Relaxed structures: Pm-3m BaZrO3(110) on Fm-3m BaF2(110)

1 cell of BaZrO3(110) on 1 of BaF2(110), with [001] along [1-10]; the film is strained by +3.8% and +3.8% in the plane and −2.2% along its normal. The learned potential PET-MAD placed the film on the substrate, for up to three pairs of terminations. DFT then relaxed up to 6 Å on each side of the interface, with the rest of the substrate held and the rest of the film rigid, and the same atoms of each slab alone.

The interface (16 Ba, 18 F, 21 O and 7 Zr atoms), relaxed in r2SCAN+rVV10:
62
Lattice="4.3524 0 0 0 6.1552 0 0 0 51.84" pbc="T T F"
F 2.176 1.424 6.728
F 2.177 4.73 6.717
Ba 4.351 0 6.805
Ba 2.174 3.079 8.782
F 0 1.529 8.862
F 4.351 4.629 8.861
F 2.175 1.545 11.024
F 2.177 4.61 11.024
Ba 4.351 0.001 11.056
F 0 1.539 13.222
Ba 2.176 3.078 13.222
F 0 4.616 13.222
Ba 0 0 15.398
F 2.176 1.539 15.398
F 2.176 4.616 15.398
F 0 1.539 17.575
Ba 2.176 3.078 17.575
F 0 4.616 17.575
F 2.175 1.562 19.734
F 2.175 4.587 19.744
Ba 4.351 6.154 19.812
Ba 2.173 3.064 21.845
F 4.349 1.716 21.94
F 4.349 4.441 21.939
F 2.173 0.054 22.438
Ba 4.35 6.143 23.799
F 2.138 1.678 25.115
O 2.154 4.882 25.314
Ba 0.026 3.219 26.627
Zr 2.176 0.122 26.678
O 4.333 0.329 26.698
O 2.16 1.952 27.978
O 2.154 4.964 28.213
Zr 2.18 3.295 29.541
O 4.339 3.331 29.527
Ba 4.351 0.19 29.567
O 2.168 1.781 30.998
O 2.168 4.858 30.998
Zr 2.168 0.242 32.447
O 4.344 0.242 32.447
Ba 4.344 3.319 32.447
O 2.168 1.781 33.897
O 2.168 4.858 33.897
Ba 4.344 0.242 35.347
Zr 2.168 3.319 35.347
O 4.344 3.319 35.347
O 2.168 1.781 36.797
O 2.168 4.858 36.797
Zr 2.168 0.242 38.246
O 4.344 0.242 38.246
Ba 4.344 3.319 38.246
O 2.168 1.781 39.696
O 2.168 4.858 39.696
Ba 4.346 0.21 41.102
Zr 2.17 3.287 41.166
O 4.344 3.337 41.162
O 2.171 5.098 42.35
O 2.167 2.058 42.823
Zr 2.17 0.035 43.972
O 4.346 0.348 43.99
Ba 4.343 3.355 44.117
O 2.168 4.63 45.075

The strained slab of Pm-3m BaZrO3(110) alone (7 Ba, 21 O and 7 Zr atoms), relaxed in r2SCAN+rVV10:
35
Lattice="4.3524 0 0 0 6.1552 0 0 0 33.6" pbc="T T F"
O 2.165 4.666 7.074
Ba 4.34 3.377 8.034
Zr 2.164 0.058 8.188
O 4.341 0.361 8.183
O 2.165 2.082 9.323
O 2.165 5.109 9.8
Ba 4.341 0.222 11.048
Zr 2.165 3.3 10.987
O 4.34 3.348 10.991
O 2.164 1.795 12.452
O 2.164 4.872 12.452
Zr 2.164 0.256 13.901
O 4.341 0.256 13.901
Ba 4.341 3.333 13.901
O 2.164 1.795 15.351
O 2.164 4.872 15.351
Ba 4.341 0.256 16.801
Zr 2.164 3.333 16.801
O 4.341 3.333 16.801
O 2.164 1.795 18.25
O 2.164 4.872 18.25
Zr 2.164 0.256 19.7
O 4.341 0.256 19.7
Ba 4.341 3.333 19.7
O 2.164 1.795 21.15
O 2.164 4.872 21.15
Ba 4.342 0.224 22.556
Zr 2.166 3.301 22.62
O 4.341 3.351 22.616
O 2.168 5.112 23.804
O 2.163 2.072 24.277
Zr 2.166 0.049 25.426
O 4.342 0.362 25.444
Ba 4.34 3.369 25.57
O 2.164 4.644 26.529
